Relaxed structures from a DFT study of gaseous TaF2Cl3; name: trichlorodifluorotantalum

They can include metastable forms and fragments. An ion may have rearranged or come apart. Learned potentials proposed many of the starting structures.

The neutral form of TaF2Cl3 (3 Cl, 2 F and 1 Ta atoms, singlet), relaxed in ωB97X-D3(BJ):
6
pbc="F F F"
Ta 0 0 0.001
F -0.227 -1.322 -1.31
F 0.224 1.323 1.311
Cl 2.246 -0.324 -0.059
Cl -1.284 -1.204 1.435
Cl -0.959 1.528 -1.378

The cation of TaF2Cl3 (3 Cl, 2 F and 1 Ta atoms, charge +1, doublet), relaxed in ωB97X-D3(BJ):
6
pbc="F F F"
Ta 0.06 0.246 -0.123
F 1.606 0.501 -1.049
F 0.084 1.802 0.819
Cl 0.632 -2.066 0.084
Cl -0.784 -0.851 1.826
Cl -1.598 0.369 -1.557

The anion of TaF2Cl3 (3 Cl, 2 F and 1 Ta atoms, charge -1, doublet), relaxed in ωB97X-D3(BJ):
6
pbc="F F F"
Ta -0.107 0.014 0.006
F -1.08 -1.12 -1.148
F -0.562 1.348 1.261
Cl 2.212 -0.307 -0.152
Cl -0.346 -1.642 1.761
Cl -0.115 1.707 -1.728
